Relaxed structures: P42/mnm IrO2(110) on Amm2 BaTiO3(100)

4 cells of IrO2(110) on 5 of BaTiO3(100), with [1-1-2] along [031]; the film is strained by +0.5% and +0.3% in the plane and +0.0% along its normal. The learned potential PET-MAD placed the film on the substrate, for up to three pairs of terminations. DFT then relaxed up to 6 Å on each side of the interface, with the rest of the substrate held and the rest of the film rigid, and the same atoms of each slab alone.

The strained slab of P42/mnm IrO2(110) alone (32 Ir and 64 O atoms), relaxed in r2SCAN+rVV10:
96
Lattice="-8.0162 4.0134 0 -4.0345 -8.0268 0 0 0 25.6" pbc="T T F"
O -6.66 -6.673 6.864
O -7.655 -3.663 6.864
O -1.63 -1.656 6.864
O -8.65 -0.653 6.864
O -4.301 -7.556 8.018
Ir -7.157 -5.168 8.027
O -5.297 -4.547 8.018
O -2.993 -3.782 8.022
O -10.014 -2.779 8.022
Ir -8.152 -2.158 8.027
O -6.292 -1.536 8.018
O -3.988 -0.772 8.022
Ir -2.127 -0.151 8.027
Ir -9.148 0.852 8.028
O -7.288 1.473 8.018
O -4.984 2.238 8.022
Ir -3.646 -5.669 8.11
Ir -10.667 -4.666 8.11
Ir -4.642 -2.659 8.109
Ir -5.637 0.351 8.109
O -6.666 -6.675 9.255
O -7.662 -3.665 9.255
O -1.637 -1.658 9.255
O -8.657 -0.655 9.255
O -3.689 -5.684 10.02
O -10.71 -4.681 10.02
O -4.685 -2.674 10.02
O -5.679 0.336 10.02
Ir -6.677 -6.679 11.206
O -8.328 -5.556 11.201
O -6.024 -4.792 11.214
Ir -4.163 -4.172 11.219
Ir -7.673 -3.669 11.206
O -2.303 -3.55 11.201
Ir -11.184 -3.168 11.219
O -9.324 -2.546 11.201
O -7.02 -1.782 11.214
Ir -1.648 -1.662 11.206
Ir -5.158 -1.162 11.219
Ir -8.668 -0.658 11.206
O -3.299 -0.539 11.2
O -0.994 0.224 11.214
O -8.015 1.228 11.214
Ir -6.154 1.849 11.219
O -3.664 -5.676 12.427
O -10.684 -4.673 12.427
O -4.659 -2.666 12.427
O -5.654 0.344 12.427
O -6.679 -6.679 13.173
O -7.675 -3.67 13.173
O -1.649 -1.663 13.173
O -8.67 -0.659 13.173
O -4.326 -7.564 14.402
Ir -3.667 -5.674 14.394
Ir -7.176 -5.175 14.389
Ir -10.687 -4.67 14.394
O -5.321 -4.554 14.402
O -3.008 -3.787 14.392
O -10.029 -2.783 14.392
Ir -4.662 -2.664 14.394
Ir -8.172 -2.165 14.389
O -6.317 -1.544 14.402
O -4.004 -0.776 14.392
Ir -2.147 -0.158 14.389
Ir -5.657 0.346 14.394
Ir -9.167 0.845 14.389
O -7.312 1.466 14.402
O -4.999 2.234 14.392
O -6.693 -6.684 15.585
O -7.688 -3.674 15.585
O -1.663 -1.667 15.585
O -8.684 -0.663 15.585
O -3.659 -5.669 16.337
O -10.68 -4.666 16.337
O -4.654 -2.659 16.337
O -5.65 0.351 16.337
Ir -6.669 -6.67 17.501
Ir -7.664 -3.66 17.501
Ir -1.639 -1.654 17.501
Ir -8.66 -0.65 17.501
O -8.312 -5.547 17.627
O -6.02 -4.787 17.624
Ir -4.153 -4.162 17.587
O -2.287 -3.54 17.627
Ir -11.174 -3.159 17.587
O -9.308 -2.537 17.627
O -7.015 -1.777 17.624
Ir -5.148 -1.152 17.587
O -3.282 -0.53 17.627
O -0.99 0.23 17.624
O -8.011 1.233 17.624
Ir -6.144 1.858 17.587
O -3.658 -5.668 18.73
O -10.678 -4.665 18.73
O -4.653 -2.658 18.73
O -5.648 0.352 18.73

The interface (25 Ba, 32 Ir, 139 O and 25 Ti atoms), relaxed in r2SCAN+rVV10:
221
Lattice="-8.0162 4.0134 0 -4.0345 -8.0268 0 0 0 46.08" pbc="T T F"
O -7.891 -5.929 7.039
O -3.878 -5.929 7.039
O -9.95 -3.867 7.04
O -5.936 -3.867 7.04
O -7.881 -1.916 7.039
O -3.867 -1.916 7.039
O -9.939 0.146 7.04
O -5.926 0.146 7.04
O -1.912 0.146 7.04
O -7.87 2.098 7.039
Ti -6.092 -6.077 7.16
Ti -10.095 -2.063 7.16
Ti -6.081 -2.063 7.16
Ti -2.068 -2.063 7.16
Ti -6.071 1.95 7.16
O -5.973 -5.959 9.039
Ba -12.043 -4.007 8.957
Ba -8.029 -4.007 8.957
Ba -4.016 -4.007 8.957
O -9.976 -1.945 9.039
O -5.963 -1.945 9.039
O -1.949 -1.945 9.039
Ba -8.018 0.006 8.957
Ba -4.005 0.006 8.957
O -5.952 2.068 9.039
Ti -6.096 -6.079 11.041
O -7.94 -5.962 11.025
O -3.927 -5.962 11.025
O -9.984 -3.913 11.026
O -5.971 -3.913 11.026
Ti -10.099 -2.066 11.041
Ti -6.086 -2.066 11.041
Ti -2.073 -2.066 11.041
O -7.93 -1.949 11.025
O -3.916 -1.949 11.025
O -9.974 0.1 11.026
O -5.96 0.1 11.026
O -1.947 0.1 11.026
Ti -6.075 1.947 11.041
O -7.919 2.064 11.025
O -5.981 -5.965 13.006
Ba -12.045 -4.008 13.006
Ba -8.032 -4.008 13.006
Ba -4.019 -4.008 13.006
O -9.984 -1.952 13.006
O -5.97 -1.952 13.006
O -1.957 -1.952 13.006
Ba -8.022 0.005 13.006
Ba -4.008 0.005 13.006
O -5.96 2.062 13.006
Ti -6.077 -6.061 14.992
O -7.961 -5.971 14.992
O -3.948 -5.971 14.992
O -9.995 -3.932 14.992
O -5.982 -3.932 14.992
Ti -10.08 -2.048 14.992
O -7.951 -1.958 14.992
Ti -6.067 -2.048 14.992
O -3.937 -1.958 14.992
Ti -2.054 -2.048 14.992
O -9.985 0.081 14.992
O -5.971 0.081 14.992
O -1.958 0.081 14.992
Ti -6.056 1.965 14.992
O -7.94 2.055 14.992
O -5.981 -5.965 16.978
Ba -12.045 -4.008 16.978
Ba -8.032 -4.008 16.978
Ba -4.019 -4.008 16.978
O -9.984 -1.952 16.978
O -5.97 -1.952 16.978
O -1.957 -1.952 16.978
Ba -8.022 0.005 16.978
Ba -4.008 0.005 16.978
O -5.96 2.062 16.978
Ti -6.077 -6.061 18.964
O -7.961 -5.971 18.964
O -3.948 -5.971 18.964
O -9.995 -3.932 18.964
O -5.982 -3.932 18.964
Ti -10.08 -2.048 18.964
O -7.951 -1.958 18.964
Ti -6.067 -2.048 18.964
O -3.937 -1.958 18.964
Ti -2.054 -2.048 18.964
O -9.985 0.081 18.964
O -5.971 0.081 18.964
O -1.958 0.081 18.964
Ti -6.056 1.965 18.964
O -7.94 2.055 18.964
O -5.996 -5.951 20.907
Ba -12.039 -4.004 20.939
O -9.966 -1.963 20.89
O -5.979 -1.956 20.934
O -1.967 -1.943 20.891
O -5.949 2.046 20.907
Ba -8.023 -4.008 20.973
Ba -4.019 -3.99 20.955
Ba -8.01 -0.001 20.96
Ba -4.007 0.017 20.97
O -3.973 -5.982 22.875
O -9.996 0.059 22.919
O -7.955 2.051 22.89
O -7.967 -5.978 23.003
Ti -6.024 -6.022 23.021
O -10.011 -3.974 22.955
O -5.973 -3.92 22.983
Ti -10.075 -2.041 22.989
O -7.954 -1.966 23.001
O -3.963 -1.955 22.986
Ti -2.026 -2.023 22.983
O -5.981 0.05 22.974
O -1.947 0.082 22.954
Ti -6.065 1.968 23.03
Ti -6.04 -2.02 23.065
O -1.872 -1.972 24.781
O -10.096 -1.95 24.793
O -5.849 -5.937 24.858
Ba -8.023 -4.051 24.94
Ba -3.914 -3.944 24.945
Ba -0.014 -0.002 24.877
Ba -4.001 0.068 24.941
O -6.092 2.022 24.889
O -5.964 -1.947 24.998
Ba -8.104 -0.053 24.967
O -7.928 -5.905 27.142
O -8.907 -2.894 27.148
O -2.878 -0.866 27.143
O -9.932 0.111 27.102
O -6.559 -3.784 28.235
O -4.254 -3.02 28.226
O -7.555 -0.753 28.207
O -5.245 0.006 28.239
O -5.563 -6.789 28.295
O -3.261 -6.028 28.279
Ir -8.421 -4.396 28.335
Ir -2.388 -2.387 28.303
Ir -5.907 -1.889 28.274
Ir -9.421 -1.386 28.308
Ir -3.382 0.623 28.334
Ir -6.878 1.139 28.335
O -8.544 2.252 28.257
O -6.243 3.022 28.298
Ir -4.923 -4.91 28.352
Ir -11.921 -3.89 28.383
O -7.931 -5.904 29.544
O -8.921 -2.886 29.535
O -2.896 -0.892 29.532
O -9.924 0.118 29.516
O -5.938 -1.897 30.225
O -4.032 -7.948 30.3
O -4.913 -4.896 30.276
O -7.021 1.08 30.262
Ir -4.439 -6.41 31.483
Ir -7.95 -5.909 31.479
O -9.604 -4.79 31.457
O -7.292 -4.021 31.475
Ir -5.431 -3.395 31.464
Ir -8.944 -2.9 31.474
O -3.573 -2.777 31.46
O -1.275 -2.02 31.488
O -10.594 -1.781 31.46
O -8.292 -1.017 31.476
Ir -2.919 -0.892 31.475
Ir -6.432 -0.396 31.46
Ir -9.94 0.109 31.468
O -4.573 0.231 31.456
O -2.268 0.998 31.487
Ir -7.431 2.612 31.479
O -4.933 -4.906 32.685
O -11.954 -3.903 32.685
O -5.929 -1.896 32.685
O -6.924 1.114 32.685
O -7.949 -5.909 33.432
O -8.945 -2.899 33.432
O -2.919 -0.893 33.432
O -9.94 0.111 33.432
Ir -8.446 -4.404 34.648
Ir -2.421 -2.398 34.648
Ir -9.442 -1.394 34.648
Ir -3.417 0.612 34.648
O -5.596 -6.794 34.661
O -3.283 -6.026 34.65
Ir -4.937 -4.904 34.652
Ir -11.957 -3.9 34.652
O -6.591 -3.784 34.661
O -4.278 -3.016 34.65
Ir -5.932 -1.894 34.652
O -7.587 -0.774 34.661
O -5.274 -0.006 34.65
Ir -6.927 1.116 34.652
O -8.582 2.236 34.661
O -6.269 3.004 34.65
O -7.963 -5.913 35.843
O -8.958 -2.903 35.843
O -2.933 -0.897 35.843
O -9.954 0.107 35.843
O -4.929 -4.899 36.596
O -11.95 -3.896 36.596
O -5.924 -1.889 36.596
O -6.92 1.121 36.596
Ir -4.428 -6.402 37.846
Ir -7.939 -5.9 37.76
Ir -5.423 -3.392 37.846
Ir -8.934 -2.89 37.76
Ir -2.909 -0.883 37.76
Ir -6.418 -0.382 37.846
Ir -9.929 0.12 37.76
Ir -7.414 2.628 37.846
O -9.582 -4.777 37.886
O -7.29 -4.017 37.883
O -3.557 -2.77 37.886
O -1.264 -2.01 37.883
O -10.578 -1.767 37.886
O -8.285 -1.007 37.883
O -4.552 0.24 37.886
O -2.26 1 37.883
O -4.928 -4.898 38.988
O -11.948 -3.894 38.988
O -5.923 -1.888 38.988
O -6.918 1.122 38.988
